Relaxed structures: Pm-3m TbHg(111) on P4/nmm NaMgAs(001)

5 cells of TbHg(111) on 6 of NaMgAs(001), with [1-21] along [100]; the film is strained by +0.3% and −3.5% in the plane and +1.5% along its normal. The learned potential PET-MAD placed the film on the substrate, for up to three pairs of terminations. DFT then relaxed up to 6 Å on each side of the interface, with the rest of the substrate held and the rest of the film rigid, and the same atoms of each slab alone.

The interface (36 As, 30 Hg, 36 Mg, 36 Na and 30 Tb atoms), relaxed in r2SCAN+rVV10:
168
Lattice="-8.7307 0 0 -4.3654 -13.0961 0 0 0 46.08" pbc="T T F"
Na -8.737 -10.91 6.711
Na -4.372 -10.91 6.711
Na -8.737 -6.544 6.711
Na -4.372 -6.544 6.711
Na -8.737 -2.179 6.711
Na -4.372 -2.179 6.711
As -10.924 -13.093 7.631
As -6.559 -13.093 7.631
As -10.924 -8.728 7.631
As -6.559 -8.728 7.631
As -6.559 -4.362 7.631
As -2.193 -4.362 7.631
Mg -10.923 -10.912 9.191
Mg -6.558 -10.912 9.191
Mg -8.743 -8.732 9.189
Mg -4.378 -8.732 9.189
Mg -6.558 -6.547 9.191
Mg -2.192 -6.547 9.191
Mg -8.743 -4.366 9.189
Mg -4.378 -4.366 9.189
Mg -6.558 -2.181 9.191
Mg -2.192 -2.181 9.191
Mg -4.378 -0.001 9.189
Mg -0.012 -0.001 9.189
As -8.738 -10.911 10.719
As -4.373 -10.911 10.719
As -8.738 -6.546 10.719
As -4.373 -6.546 10.719
As -8.738 -2.18 10.719
As -4.373 -2.18 10.719
Na -10.913 -8.731 11.733
Na -6.548 -8.731 11.733
Na -6.548 -4.365 11.733
Na -2.183 -4.365 11.733
Na -6.548 0 11.733
Na -2.183 0 11.733
Na -8.731 -10.913 13.642
Na -4.365 -10.913 13.642
Na -8.731 -6.548 13.642
Na -4.365 -6.548 13.642
Na -8.731 -2.183 13.642
Na -4.365 -2.183 13.642
As -10.913 -8.731 14.687
As -6.548 -8.731 14.687
As -6.548 -4.365 14.687
As -2.183 -4.365 14.687
As -6.548 0 14.687
As -2.183 0 14.687
Mg -10.913 -10.913 16.23
Mg -6.548 -10.913 16.23
Mg -8.731 -8.731 16.23
Mg -4.365 -8.731 16.23
Mg -6.548 -6.548 16.23
Mg -2.183 -6.548 16.23
Mg -8.731 -4.365 16.23
Mg -4.365 -4.365 16.23
Mg -6.548 -2.183 16.23
Mg -2.183 -2.183 16.23
Mg -4.365 0 16.23
Mg 0 0 16.23
As -8.731 -10.913 17.772
As -4.365 -10.913 17.772
As -8.731 -6.548 17.772
As -4.365 -6.548 17.772
As -8.731 -2.183 17.772
As -4.365 -2.183 17.772
Na -10.913 -8.731 18.817
Na -6.548 -8.731 18.817
Na -6.548 -4.365 18.817
Na -2.183 -4.365 18.817
Na -6.548 0 18.817
Na -2.183 0 18.817
Na -8.731 -10.913 20.726
Na -4.365 -10.913 20.726
Na -8.731 -6.548 20.726
Na -4.365 -6.548 20.726
Na -8.731 -2.183 20.726
Na -4.365 -2.183 20.726
As -10.893 -8.722 21.749
As -6.529 -8.727 21.766
As -6.54 -4.381 21.799
As -2.175 -4.359 21.799
As -6.53 -0.017 21.752
As -2.164 -0.014 21.77
Mg -8.709 -8.73 23.227
Mg -4.345 -0.011 23.233
Mg -10.948 -10.916 23.267
Mg -6.481 -10.918 23.324
Mg -4.352 -8.76 23.349
Mg -2.19 -6.563 23.304
Mg -4.36 -4.394 23.342
Mg -8.726 -4.347 23.34
Mg -6.554 -2.178 23.307
Mg -13.083 -13.074 23.352
Mg -6.516 -6.569 23.351
Mg -2.152 -2.174 23.355
As -8.735 -10.92 24.813
As -4.327 -10.913 24.889
As -4.34 -6.616 24.905
As -8.726 -6.529 24.867
As -4.363 -2.213 24.87
As -8.703 -2.127 24.906
Na -10.649 -13.045 25.762
Na -10.625 -8.781 25.76
Na -2.269 -4.508 25.903
Na -6.632 -4.269 25.892
Na -6.911 -13.049 25.962
Na -6.931 -8.796 25.965
Tb -4.335 -7.967 27.723
Tb -8.7 -0.842 27.734
Tb -4.357 -2.738 27.847
Tb -8.854 -10.936 27.876
Tb -8.72 -6.031 27.856
Hg -5.845 -10.944 28.355
Hg -5.815 -5.485 28.637
Hg -1.459 -3.301 28.656
Hg -10.256 -8.415 28.8
Hg -5.894 -0.359 28.804
Tb -11.824 -10.948 29.803
Tb -7.116 -8.423 29.837
Tb -2.746 -0.369 29.839
Tb -2.912 -5.672 29.899
Tb -7.277 -3.132 29.905
Hg -8.707 -10.946 30.967
Hg -4.284 -8.328 30.968
Hg -8.672 -5.728 30.982
Hg -4.299 -3.066 30.971
Hg -8.646 -0.475 30.977
Tb -10.096 -8.34 32.016
Tb -5.758 -5.713 32.023
Tb -1.39 -3.08 32.025
Tb -5.729 -0.453 32.013
Tb -5.776 -10.941 32.075
Hg -11.546 -10.942 33.088
Hg -7.18 -8.323 33.088
Hg -2.815 -5.704 33.088
Hg -7.18 -3.084 33.088
Hg -2.815 -0.465 33.088
Tb -8.636 -10.942 34.17
Tb -4.27 -8.323 34.17
Tb -8.636 -5.704 34.17
Tb -4.27 -3.084 34.17
Tb -8.635 -0.465 34.17
Hg -5.711 -10.939 35.234
Hg -10.077 -8.32 35.234
Hg -5.711 -5.701 35.234
Hg -1.346 -3.082 35.234
Hg -5.711 -0.462 35.234
Tb -11.516 -10.945 36.315
Tb -7.15 -8.326 36.315
Tb -2.785 -5.707 36.315
Tb -7.15 -3.087 36.315
Tb -2.785 -0.468 36.315
Hg -8.584 -10.94 37.481
Hg -4.219 -8.32 37.481
Hg -8.584 -5.701 37.481
Hg -4.219 -3.082 37.481
Hg -8.584 -0.463 37.481
Tb -5.659 -10.942 38.477
Tb -10.024 -8.323 38.477
Tb -5.659 -5.704 38.477
Tb -1.294 -3.084 38.477
Tb -5.659 -0.465 38.477
Hg -11.428 -10.943 39.374
Hg -7.062 -8.324 39.374
Hg -2.697 -5.704 39.374
Hg -7.062 -3.085 39.374
Hg -2.697 -0.466 39.374

The strained slab of Pm-3m TbHg(111) alone (30 Hg and 30 Tb atoms), relaxed in r2SCAN+rVV10:
60
Lattice="-8.7307 0 0 -4.3654 -13.0961 0 0 0 25.6" pbc="T T F"
Tb -8.699 -10.963 7.136
Tb -4.333 -8.344 7.136
Tb -8.699 -5.724 7.136
Tb -4.333 -3.105 7.136
Tb -8.699 -0.486 7.136
Hg -5.76 -10.961 7.889
Hg -10.125 -8.342 7.889
Hg -5.76 -5.723 7.889
Hg -1.395 -3.103 7.889
Hg -5.76 -0.484 7.889
Tb -11.591 -10.954 9.098
Tb -7.225 -8.335 9.098
Tb -2.86 -5.716 9.098
Tb -7.225 -3.096 9.098
Tb -2.86 -0.477 9.098
Hg -8.657 -10.944 10.229
Hg -4.292 -8.325 10.229
Hg -8.657 -5.706 10.229
Hg -4.292 -3.086 10.229
Hg -8.657 -0.467 10.229
Tb -5.72 -10.944 11.255
Tb -10.086 -8.325 11.255
Tb -5.72 -5.705 11.255
Tb -1.355 -3.086 11.255
Tb -5.72 -0.467 11.255
Hg -11.514 -10.946 12.326
Hg -7.148 -8.327 12.326
Hg -2.783 -5.707 12.326
Hg -7.148 -3.088 12.326
Hg -2.783 -0.469 12.326
Tb -8.603 -10.946 13.408
Tb -4.238 -8.327 13.408
Tb -8.603 -5.707 13.408
Tb -4.238 -3.088 13.408
Tb -8.603 -0.469 13.408
Hg -5.679 -10.943 14.472
Hg -10.045 -8.324 14.472
Hg -5.679 -5.705 14.472
Hg -1.314 -3.085 14.472
Hg -5.679 -0.466 14.472
Tb -11.484 -10.949 15.553
Tb -7.118 -8.329 15.553
Tb -2.753 -5.71 15.553
Tb -7.118 -3.091 15.553
Tb -2.753 -0.472 15.553
Hg -8.552 -10.943 16.719
Hg -4.187 -8.324 16.719
Hg -8.552 -5.705 16.719
Hg -4.187 -3.086 16.719
Hg -8.552 -0.466 16.719
Tb -5.627 -10.946 17.715
Tb -9.992 -8.326 17.715
Tb -5.627 -5.707 17.715
Tb -1.261 -3.088 17.715
Tb -5.627 -0.469 17.715
Hg -11.396 -10.947 18.613
Hg -7.03 -8.327 18.613
Hg -2.665 -5.708 18.613
Hg -7.03 -3.089 18.613
Hg -2.665 -0.47 18.613

The interface (36 As, 30 Hg, 36 Mg, 36 Na and 30 Tb atoms), relaxed in r2SCAN+rVV10:
168
Lattice="-8.7307 0 0 -4.3654 -13.0961 0 0 0 46.08" pbc="T T F"
Na -8.737 -10.91 6.847
Na -4.372 -10.91 6.847
Na -8.737 -6.544 6.847
Na -4.372 -6.544 6.847
Na -8.737 -2.179 6.847
Na -4.372 -2.179 6.847
As -10.924 -13.093 7.768
As -6.559 -13.093 7.768
As -10.924 -8.728 7.768
As -6.559 -8.728 7.768
As -6.559 -4.362 7.768
As -2.193 -4.362 7.768
Mg -10.923 -10.912 9.327
Mg -6.558 -10.912 9.327
Mg -8.743 -8.732 9.326
Mg -4.378 -8.732 9.326
Mg -6.558 -6.547 9.327
Mg -2.192 -6.547 9.327
Mg -8.743 -4.366 9.326
Mg -4.378 -4.366 9.326
Mg -6.558 -2.181 9.327
Mg -2.192 -2.181 9.327
Mg -4.378 -0.001 9.326
Mg -0.012 -0.001 9.326
As -8.738 -10.911 10.855
As -4.373 -10.911 10.855
As -8.738 -6.546 10.855
As -4.373 -6.546 10.855
As -8.738 -2.18 10.855
As -4.373 -2.18 10.855
Na -10.913 -8.731 11.87
Na -6.548 -8.731 11.87
Na -6.548 -4.365 11.87
Na -2.183 -4.365 11.87
Na -6.548 0 11.87
Na -2.183 0 11.87
Na -8.731 -10.913 13.779
Na -4.365 -10.913 13.779
Na -8.731 -6.548 13.779
Na -4.365 -6.548 13.779
Na -8.731 -2.183 13.779
Na -4.365 -2.183 13.779
As -10.913 -8.731 14.824
As -6.548 -8.731 14.824
As -6.548 -4.365 14.824
As -2.183 -4.365 14.824
As -6.548 0 14.824
As -2.183 0 14.824
Mg -10.913 -10.913 16.366
Mg -6.548 -10.913 16.366
Mg -8.731 -8.731 16.366
Mg -4.365 -8.731 16.366
Mg -6.548 -6.548 16.366
Mg -2.183 -6.548 16.366
Mg -8.731 -4.365 16.366
Mg -4.365 -4.365 16.366
Mg -6.548 -2.183 16.366
Mg -2.183 -2.183 16.366
Mg -4.365 0 16.366
Mg 0 0 16.366
As -8.731 -10.913 17.909
As -4.365 -10.913 17.909
As -8.731 -6.548 17.909
As -4.365 -6.548 17.909
As -8.731 -2.183 17.909
As -4.365 -2.183 17.909
Na -10.913 -8.731 18.954
Na -6.548 -8.731 18.954
Na -6.548 -4.365 18.954
Na -2.183 -4.365 18.954
Na -6.548 0 18.954
Na -2.183 0 18.954
Na -8.731 -10.913 20.863
Na -4.365 -10.913 20.863
Na -8.731 -6.548 20.863
Na -4.365 -6.548 20.863
Na -8.731 -2.183 20.863
Na -4.365 -2.183 20.863
As -10.824 -13.08 21.854
As -6.58 -13.07 21.896
As -6.487 -4.409 21.906
As -2.199 -4.385 21.903
As -10.896 -8.692 21.962
As -6.565 -8.718 21.962
Mg -13.017 -13.094 23.289
Mg -2.186 -2.189 23.313
Mg -6.572 -10.894 23.441
Mg -8.682 -4.352 23.394
Mg -6.481 -2.199 23.407
Mg -8.748 -13.077 23.496
Mg -10.877 -10.88 23.459
Mg -4.359 -8.745 23.546
Mg -6.542 -6.58 23.531
Mg -2.193 -6.516 23.503
Mg -4.364 -4.393 23.533
Mg -8.731 -8.696 23.602
As -8.66 -2.132 24.82
As -4.329 -11.028 24.913
As -4.355 -2.174 25.044
As -8.771 -10.931 25.095
As -4.369 -6.567 25.091
As -8.746 -6.422 25.052
Na -1.952 -0.21 25.59
Na -1.952 -3.752 25.941
Na -10.894 -12.996 26.125
Na -6.506 -4.852 26.239
Na -10.849 -7.941 26.368
Na -6.425 -10.011 26.497
Hg -3.539 -10.419 27.712
Hg -7.878 -7.584 27.68
Hg -7.925 -2.434 27.68
Hg -3.526 -5.273 27.776
Hg -7.823 -12.817 27.873
Tb -4.732 -2.446 28.11
Tb -9.26 -10.264 28.369
Tb -4.948 -7.789 28.56
Tb -4.929 -12.964 28.746
Tb -9.304 -5.07 28.662
Hg -10.621 -12.975 29.286
Hg -6.286 -5.051 29.359
Hg -10.717 -7.7 29.557
Hg -1.979 -2.462 29.626
Hg -6.381 -10.38 29.688
Tb -7.645 -2.464 30.62
Tb -12.086 -10.373 30.674
Tb -7.785 -7.645 30.671
Tb -3.491 -5.069 30.698
Tb -7.9 -12.996 30.769
Hg -4.888 -12.975 31.819
Hg -9.202 -10.303 31.772
Hg -4.856 -7.709 31.787
Hg -9.248 -5.076 31.809
Hg -4.852 -2.49 31.831
Tb -10.658 -12.947 32.835
Tb -6.293 -10.328 32.835
Tb -10.658 -7.709 32.835
Tb -6.293 -5.09 32.835
Tb -1.927 -2.47 32.835
Hg -7.748 -12.947 33.918
Hg -12.113 -10.328 33.918
Hg -7.748 -7.709 33.918
Hg -3.382 -5.09 33.918
Hg -7.748 -2.47 33.918
Tb -4.807 -12.949 34.954
Tb -9.173 -10.33 34.954
Tb -4.807 -7.711 34.954
Tb -9.173 -5.092 34.954
Tb -4.807 -2.472 34.954
Hg -10.616 -12.945 36.127
Hg -6.251 -10.325 36.127
Hg -10.616 -7.706 36.127
Hg -6.251 -5.087 36.127
Hg -1.886 -2.468 36.127
Tb -7.678 -12.953 37.198
Tb -12.043 -10.334 37.198
Tb -7.678 -7.714 37.198
Tb -3.312 -5.095 37.198
Tb -7.678 -2.476 37.198
Hg -4.758 -12.952 38.498
Hg -9.124 -10.333 38.498
Hg -4.758 -7.713 38.498
Hg -9.124 -5.094 38.498
Hg -4.758 -2.475 38.498
Tb -10.559 -12.95 39.251
Tb -6.193 -10.331 39.251
Tb -10.559 -7.712 39.251
Tb -6.193 -5.093 39.251
Tb -1.828 -2.474 39.251

The strained slab of Pm-3m TbHg(111) alone (30 Hg and 30 Tb atoms), relaxed in r2SCAN+rVV10:
60
Lattice="-8.7307 0 0 -4.3654 -13.0961 0 0 0 25.6" pbc="T T F"
Hg -7.824 -12.939 7.025
Hg -3.455 -10.323 7.022
Hg -7.818 -7.701 7.026
Hg -3.457 -5.082 7.022
Hg -7.824 -2.466 7.025
Tb -4.872 -12.945 7.88
Tb -9.236 -10.32 7.883
Tb -4.863 -7.707 7.882
Tb -9.238 -5.09 7.883
Tb -4.869 -2.468 7.882
Hg -10.681 -12.949 8.885
Hg -6.315 -10.329 8.89
Hg -10.68 -7.71 8.909
Hg -6.316 -5.092 8.89
Hg -1.951 -2.472 8.9
Tb -7.751 -12.941 10.044
Tb -12.118 -10.332 10.044
Tb -7.744 -7.705 10.046
Tb -3.388 -5.084 10.046
Tb -7.746 -2.466 10.043
Hg -4.816 -12.949 11.12
Hg -9.181 -10.325 11.12
Hg -4.812 -7.709 11.12
Hg -9.18 -5.086 11.118
Hg -4.814 -2.466 11.121
Tb -10.621 -12.943 12.198
Tb -6.256 -10.324 12.198
Tb -10.621 -7.705 12.198
Tb -6.256 -5.086 12.198
Tb -1.89 -2.466 12.198
Hg -7.711 -12.943 13.281
Hg -12.076 -10.324 13.281
Hg -7.711 -7.705 13.281
Hg -3.345 -5.086 13.281
Hg -7.711 -2.466 13.281
Tb -4.77 -12.945 14.317
Tb -9.135 -10.326 14.317
Tb -4.77 -7.707 14.317
Tb -9.135 -5.088 14.317
Tb -4.77 -2.469 14.317
Hg -10.579 -12.941 15.49
Hg -6.214 -10.322 15.49
Hg -10.579 -7.702 15.49
Hg -6.214 -5.083 15.49
Hg -1.848 -2.464 15.49
Tb -7.64 -12.949 16.561
Tb -12.006 -10.33 16.561
Tb -7.64 -7.711 16.561
Tb -3.275 -5.091 16.561
Tb -7.64 -2.472 16.561
Hg -4.721 -12.948 17.861
Hg -9.087 -10.329 17.861
Hg -4.721 -7.709 17.861
Hg -9.087 -5.09 17.861
Hg -4.721 -2.471 17.861
Tb -10.521 -12.947 18.614
Tb -6.156 -10.327 18.614
Tb -10.521 -7.708 18.614
Tb -6.156 -5.089 18.614
Tb -1.791 -2.47 18.614
